Relaxed point defects in Si3C3H4 (Imm2)

Each is one defect in a periodic cell, named by the atoms that it adds and removes. Nearby atoms may have rearranged, and its site needn't be the most stable one. Unless it was free, the lattice is the bulk crystal's, which may come from another functional.

One Si vacancy (C36H48Si35), relaxed in r2SCAN:
119
Lattice="-4.644 -7.7545 6.7973 -4.644 7.7545 6.7973 -21.6719 0 13.5946" pbc="T T T"
H -3.087 -2.736 3.582
H -3.087 2.737 3.582
C -3.07 0 3.801
H -6.918 0 4.506
Si -4.575 0 4.887
H -4.639 -3.803 5.641
H -4.639 3.804 5.641
H -4.574 -1.2 5.773
H -4.574 1.2 5.773
C -4.642 -4.699 6.277
C -4.642 4.7 6.277
Si -6.191 -4.676 7.324
Si -6.191 4.676 7.324
H -9.287 -0.883 8.061
H -6.186 -0.883 8.062
H -9.287 0.884 8.061
H -6.186 0.884 8.062
H -9.283 -3.467 8.211
H -6.191 -3.467 8.207
H -9.283 3.468 8.211
H -6.191 3.467 8.207
C -6.192 -6.208 8.424
C -6.192 6.209 8.424
C -12.386 0 8.713
C -9.285 0 8.71
C -6.191 0 8.711
Si -7.733 -6.226 9.495
Si -7.733 6.227 9.495
Si -13.934 0 9.757
Si -10.837 0 9.752
Si -7.738 0 9.756
H -13.939 -2.407 10.266
H -10.836 -2.408 10.262
H -7.733 -2.408 10.266
H -13.939 2.408 10.266
H -10.836 2.408 10.262
H -7.733 2.409 10.266
H -10.83 -5.007 10.387
H -10.83 5.008 10.387
C -13.935 -1.504 10.894
C -10.835 -1.504 10.889
C -7.737 -1.504 10.893
C -13.935 1.505 10.894
C -10.835 1.505 10.889
C -7.737 1.504 10.893
Si -12.385 -1.543 11.945
Si -9.287 -1.543 11.945
Si -12.385 1.543 11.945
Si -9.287 1.543 11.945
Si -15.482 -1.541 11.954
Si -15.482 1.542 11.954
H -12.388 -3.95 12.435
H -12.388 3.95 12.435
H -15.494 -3.948 12.458
H -15.494 3.949 12.458
C -12.385 0 13.05
C -9.286 0 13.049
C -12.385 -3.056 13.075
C -15.484 -3.049 13.09
C -18.573 0 13.06
C -15.483 0 13.06
C -15.484 3.05 13.09
C -12.385 3.057 13.075
Si -17.028 -3.068 14.146
Si -13.93 -3.075 14.129
Si -20.124 0 14.128
Si -17.028 0 14.141
Si -13.932 0 14.128
Si -10.835 0 14.118
Si -17.028 3.069 14.146
Si -13.93 3.076 14.129
H -17.033 -6.872 14.861
H -17.033 6.872 14.861
H -20.129 -4.287 15.009
H -17.028 -4.282 15.021
H -20.129 4.288 15.009
H -17.028 4.283 15.021
C -20.127 -1.546 15.233
C -13.928 -1.546 15.233
C -20.127 1.547 15.233
C -13.928 1.546 15.233
C -17.028 -1.537 15.256
C -17.028 1.537 15.256
Si -21.678 -1.528 16.292
Si -18.587 -1.531 16.312
Si -15.469 -1.531 16.312
Si -21.678 1.529 16.292
Si -18.587 1.532 16.312
Si -15.469 1.531 16.312
H -21.672 -5.346 17.067
H -21.672 5.347 17.067
H -21.681 -2.736 17.177
H -18.581 -2.747 17.184
H -21.681 2.737 17.177
H -18.581 2.748 17.184
C -21.697 0 17.396
C -18.684 0 17.4
C -15.372 0 17.4
C -21.672 -6.251 17.693
C -21.672 6.252 17.693
H -17.85 0 18.1
Si -23.22 0 18.463
Si -20.192 0 18.482
Si -23.218 -6.213 18.751
Si -23.218 6.213 18.751
H -23.207 -3.805 19.256
H -23.22 -1.201 19.349
H -23.22 1.201 19.349
H -23.207 3.806 19.256
H -20.194 -1.199 19.368
H -20.194 1.2 19.368
C -23.216 -4.705 19.887
C -23.216 4.706 19.887
Si -24.77 -4.677 20.927
Si -24.77 4.678 20.927
H -24.768 -0.882 21.66
H -24.768 0.883 21.66
C -24.769 0 22.308
Si -26.315 0 23.352
